Relaxed structures from a DFT study of gaseous TiMeCl; name: chloro(methyl)titanium

They can include metastable forms and fragments. An ion may have rearranged or come apart. Learned potentials proposed many of the starting structures.

The neutral form of TiMeCl (1 C, 1 Cl, 3 H and 1 Ti atoms, triplet), relaxed in ωB97X-D3(BJ):
6
pbc="F F F"
Ti -0.627 -0.201 1.205
C 0.595 0.322 -0.433
H 0.252 -0.048 -1.403
H 1.613 -0.064 -0.274
H 0.673 1.417 -0.506
Cl -2.507 -1.426 1.41

The cation of TiMeCl (1 C, 1 Cl, 3 H and 1 Ti atoms, charge +1, doublet), relaxed in ωB97X-D3(BJ):
6
pbc="F F F"
Ti -0.544 -0.158 1.261
C 0.534 0.334 -0.344
H -0.018 0.173 -1.274
H 1.429 -0.308 -0.332
H 0.843 1.387 -0.266
Cl -2.244 -1.427 0.955

The anion of TiMeCl (1 C, 1 Cl, 3 H and 1 Ti atoms, charge -1, doublet), relaxed in ωB97X-D3(BJ):
6
pbc="F F F"
Ti -1.062 -0.037 0.749
C 0.616 0.251 -0.575
H 0.225 0.423 -1.591
H 1.368 -0.546 -0.633
H 1.129 1.176 -0.263
Cl -2.276 -1.267 2.314
